Relaxed point defects in Pd4Pt3 (C2/m)

Each is one defect in a periodic cell, named by the atoms that it adds and removes. Nearby atoms may have rearranged, and its site needn't be the most stable one. Unless it was free, the lattice is the bulk crystal's, which may come from another functional.

One interstitial B atom (BPd32Pt24), relaxed in r2SCAN with the lattice free:
57
Lattice="5.9586 0.0028 -12.028 9.2082 -5.4182 -17.9035 -25.1697 0.6602 23.9051" pbc="T T T"
Pd 10.271 -4.843 -22.114
Pt 6.722 -4.929 -18.809
Pt 4.986 -3.598 -17.144
Pd 7.155 -2.127 -16.169
Pd 7.254 -4.828 -16.078
Pd 3.173 -5.031 -15.557
Pd 5.382 -3.532 -14.45
Pd 1.449 -3.714 -13.778
Pt 3.603 -2.218 -12.866
Pt 3.771 -4.924 -12.774
Pt -0.472 -3.767 -11.978
Pt 2.011 -3.63 -11.127
Pd -2.41 -3.842 -10.201
Pd 4.148 -2.144 -10.135
Pd 0.062 -2.321 -9.61
Pd 0.19 -5.032 -9.541
Pd 2.258 -0.822 -8.498
Pd 2.407 -3.532 -8.435
Pd -1.528 -3.709 -7.764
Pt -5.919 -3.919 -6.853
Pt 0.659 -2.221 -6.828
Pt -3.452 -3.777 -5.974
Pt -1.098 -0.905 -5.174
Pd -5.387 -3.832 -4.196
Pd -2.929 -2.324 -3.6
Pd -9.275 -3.998 -3.47
Pd -0.703 -0.824 -2.5
Pd -7.079 -2.514 -2.405
Pd -4.657 -1 -1.822
Pt -8.895 -3.934 -0.819
Pt -12.883 -4.109 -0.118
Pt -6.57 -1.063 -0.025
Pt -10.666 -2.629 0.812
Pt -4.092 -0.907 0.827
Pd -8.501 -1.135 1.755
Pd -12.282 -4.011 2.526
Pd -12.387 -1.308 2.476
Pd -10.178 0.197 3.55
Pd -10.054 -2.516 3.609
Pd -14.163 -2.713 4.107
Pd -7.608 -1.005 4.199
Pt -12.005 -1.212 5.126
Pt -15.996 -1.384 5.829
Pt -15.858 -4.074 5.858
Pt -9.535 -1.065 5.991
Pt -13.645 -2.604 6.826
Pt -13.797 0.093 6.763
Pd -11.48 -1.125 7.764
Pd -15.397 -1.301 8.472
Pd -13.184 0.193 9.551
Pd -17.269 0.008 10.027
Pd -17.145 -2.693 10.117
Pt -14.993 -1.226 11.122
Pt -18.97 -1.426 11.798
Pt -16.721 0.095 12.764
B -19.547 -0.035 13.271
Pd -20.264 0.005 16.082

One Pd vacancy (Pd39Pt30), relaxed in r2SCAN:
69
Lattice="3.5829 -6.7549 6.0297 3.5829 6.7549 6.0297 -13.2462 0 -0.0116" pbc="T T T"
Pt -10.958 0 0.758
Pd -8.692 -1.35 1.659
Pd -8.692 1.351 1.659
Pd -1.817 0 1.802
Pd -6.146 0 2.382
Pd 0.619 -1.347 2.566
Pd 0.619 1.347 2.566
Pd -10.337 -2.702 3.407
Pd -10.337 2.702 3.407
Pt -10.308 0 3.516
Pd -3.637 -1.348 3.578
Pd -3.637 1.348 3.578
Pd -7.936 -4.05 4.149
Pd -7.936 4.051 4.149
Pd -7.973 -1.338 4.186
Pd -7.973 1.338 4.186
Pd -1.079 -2.699 4.31
Pd -1.059 0 4.314
Pd -1.079 2.7 4.31
Pt -5.608 -5.4 5.03
Pt -5.625 -2.699 5.026
Pt -5.635 0 5.036
Pt -5.625 2.7 5.026
Pt -5.608 5.401 5.03
Pt 1.23 -4.039 5.209
Pt 1.274 -1.33 5.219
Pt 1.274 1.331 5.219
Pt 1.23 4.04 5.209
Pt -3.086 -5.404 5.993
Pt 3.537 -5.416 5.997
Pt -3.083 -2.695 5.989
Pt 3.543 -2.65 6.007
Pt -3.085 0 5.99
Pt -3.083 2.696 5.989
Pt 3.543 2.651 6.007
Pt -3.086 5.405 5.993
Pt 3.537 5.416 5.997
Pt -7.401 -4.034 6.771
Pt -7.415 -1.331 6.768
Pt -7.415 1.332 6.768
Pt -7.401 4.035 6.771
Pt -0.542 -2.697 6.946
Pt -0.537 0 6.946
Pt -0.542 2.698 6.946
Pt -0.559 -5.401 6.954
Pt -0.559 5.402 6.954
Pd -5.085 -2.702 7.671
Pd -5.105 0 7.674
Pd -5.085 2.703 7.671
Pd 1.776 -4.051 7.832
Pd 1.78 -1.343 7.811
Pd 1.78 1.343 7.811
Pd 1.776 4.052 7.832
Pd -2.544 -4.053 8.399
Pd -2.531 -1.349 8.403
Pd 4.129 0 8.447
Pd -2.531 1.349 8.403
Pd -2.544 4.053 8.399
Pd 4.172 -2.696 8.582
Pd 4.172 2.697 8.582
Pd -6.785 -1.349 9.418
Pd -6.785 1.349 9.418
Pd -0.044 -2.704 9.608
Pd -0.025 0 9.604
Pd -0.044 2.705 9.608
Pd -4.349 0 10.188
Pd 2.519 -1.354 10.329
Pd 2.519 1.355 10.329
Pt 4.785 0 11.22

One Pt vacancy (Pd40Pt29), relaxed in r2SCAN:
69
Lattice="3.5829 -6.7549 6.0297 3.5829 6.7549 6.0297 -13.2462 0 -0.0116" pbc="T T T"
Pt -10.918 -0.001 0.856
Pd -8.595 -1.353 1.732
Pd -1.745 0.015 1.707
Pd -8.586 1.315 1.748
Pd -6.015 -0.004 2.402
Pd 0.593 1.378 2.422
Pd -6.054 2.701 2.435
Pd 0.625 -1.353 2.569
Pd -10.292 -2.7 3.561
Pd -3.581 -1.353 3.564
Pd -10.293 -0.006 3.561
Pd -3.607 1.348 3.582
Pd -10.256 2.671 3.597
Pd -3.648 4.053 3.614
Pd -7.77 -4.042 4.209
Pd -1.13 -2.72 4.24
Pd -7.763 -1.352 4.178
Pd -1.13 0.013 4.241
Pd -7.77 1.337 4.209
Pd -1.077 2.733 4.269
Pd -7.918 4.034 4.31
Pt -5.559 -5.43 5.12
Pt -5.511 -2.708 5.096
Pt -5.511 0.002 5.095
Pt -5.559 2.724 5.12
Pt -5.597 5.402 5.126
Pt 1.11 -4.05 5.16
Pt 1.09 -1.353 5.206
Pt 1.11 1.345 5.161
Pt 1.255 4.05 5.161
Pt -3.04 -5.404 6.023
Pt 3.583 -4.01 6.029
Pt -3.04 -2.706 6.023
Pt 3.583 -1.354 6.029
Pt -3.04 -0.001 6.023
Pt 3.583 1.302 6.029
Pt -3.04 2.698 6.023
Pt -3.04 5.402 6.023
Pt 3.583 5.403 6.029
Pt -7.169 -1.353 6.84
Pt -0.52 -5.43 6.926
Pt -7.189 -4.05 6.887
Pt -7.189 1.345 6.886
Pt -0.521 2.724 6.927
Pt -7.334 4.05 6.886
Pt -0.483 5.402 6.921
Pt -0.569 -2.708 6.951
Pt -0.569 0.002 6.952
Pd 1.838 4.034 7.736
Pd 1.691 -4.042 7.838
Pd -4.949 -2.72 7.806
Pd -4.95 0.013 7.805
Pd 1.691 1.337 7.838
Pd -5.003 2.733 7.778
Pd 1.683 -1.352 7.869
Pd -2.431 4.053 8.432
Pd 4.213 -2.7 8.485
Pd -2.498 -1.353 8.483
Pd 4.213 -0.006 8.486
Pd -2.472 1.348 8.465
Pd 4.176 2.671 8.45
Pd -6.704 -1.353 9.478
Pd -0.065 -0.004 9.645
Pd -6.673 1.378 9.625
Pd -0.025 2.701 9.612
Pd 2.516 -1.353 10.315
Pd -4.335 0.015 10.34
Pd 2.506 1.315 10.299
Pt 4.838 -0.001 11.191

One interstitial H atom (HPd20Pt15), relaxed in r2SCAN with the lattice free:
36
Lattice="6.641 4.0722 0.0024 9.6909 12.2192 -6.0494 10.253 13.5372 6.0153" pbc="T T T"
Pd 7.762 9.447 -4.251
Pd 14.4 16.214 -4.277
Pd 10.291 10.821 -3.607
Pd 16.966 17.612 -3.607
H 15.197 17.594 -3.272
Pd 12.678 12.174 -2.451
Pd 12.684 14.881 -2.455
Pd 19.303 21.666 -2.46
Pd 8.557 9.473 -1.797
Pd 15.202 16.247 -1.784
Pd 15.207 18.985 -1.79
Pt 4.155 4.044 -0.901
Pt 10.798 10.818 -0.902
Pt 10.813 13.526 -0.889
Pt 17.45 20.307 -0.912
Pt 24.094 27.093 -0.913
Pt 19.947 25.725 -0.052
Pt 6.644 6.75 -0.019
Pt 13.288 13.529 -0.008
Pt 13.28 16.235 -0.01
Pt 19.927 23.015 -0.012
Pt 2.486 2.67 0.878
Pt 9.124 9.457 0.869
Pt 15.771 16.243 0.877
Pt 15.777 18.946 0.868
Pt 22.425 25.72 0.855
Pd 11.352 10.822 1.772
Pd 11.372 13.517 1.775
Pd 18.011 20.286 1.77
Pd 7.257 8.108 2.427
Pd 13.896 14.884 2.429
Pd 13.892 17.587 2.417
Pd 9.641 12.16 3.581
Pd 16.292 18.937 3.569
Pd 12.173 13.535 4.226
Pd 18.814 20.309 4.222

One interstitial C atom (CPd32Pt24), relaxed in r2SCAN with the lattice free:
57
Lattice="6.1059 0 -12.1403 9.1589 -5.4138 -18.2104 -7.1613 0 -12.1343" pbc="T T T"
Pt 7.536 -5.409 -35.523
Pd 5.663 -4.061 -33.976
Pd 3.947 -2.701 -32.2
Pt 6.183 -4.061 -31.275
Pt 8.644 -4.061 -30.353
C 3.081 -4.061 -29.58
Pt 4.532 -2.663 -29.456
Pd 6.76 -4.061 -28.553
Pd 2.517 -4.061 -27.728
Pd 5.02 -5.409 -26.722
Pd 11.611 -4.061 -26.748
Pd 5.02 -2.713 -26.722
Pd 7.497 -4.061 -26.073
Pd 0.837 -2.695 -26.04
Pt 9.729 -5.412 -25.185
Pt 3.115 -1.366 -25.191
Pt 3.116 -4.061 -25.109
Pt 12.201 -5.403 -24.272
Pt 5.591 -4.061 -24.267
Pt 8.06 -4.061 -23.401
Pt 1.43 -2.713 -23.383
Pd 10.286 -5.412 -22.508
Pd 3.682 -4.061 -22.459
Pd 3.683 -1.356 -22.496
Pd 6.178 -2.707 -21.831
Pd -0.459 -1.371 -21.806
Pd 8.548 -4.061 -20.719
Pd 1.942 -2.7 -20.68
Pd 4.43 -4.061 -20.003
Pd 4.436 -1.352 -20.019
Pd -2.216 -0.013 -19.969
Pt 6.649 -2.705 -19.128
Pt 0.062 -1.342 -19.121
Pt 9.123 -2.651 -18.302
Pt 2.533 -1.355 -18.218
Pt 5.02 -4.061 -17.321
Pt 5.006 -1.357 -17.334
Pd 7.24 -2.702 -16.405
Pd 0.63 -1.352 -16.426
Pd 3.129 -2.708 -15.755
Pd 3.125 -0.001 -15.761
Pd -3.512 -1.337 -15.736
Pd 5.497 -1.364 -14.633
Pd -1.111 -0.008 -14.609
Pd -5.212 -0.007 -13.99
Pd 1.383 -1.356 -13.949
Pt 3.596 -0.003 -13.058
Pt 3.623 -2.71 -13.045
Pt 6.07 -0.057 -12.232
Pt 6.095 -2.718 -12.131
Pt -0.52 -1.353 -12.148
Pt 1.953 -1.351 -11.264
Pt -4.627 -0.045 -11.245
Pd 4.18 -2.71 -10.368
Pd 4.187 -0.006 -10.335
Pd 0.076 0 -9.684
Pd 2.444 -1.344 -8.563
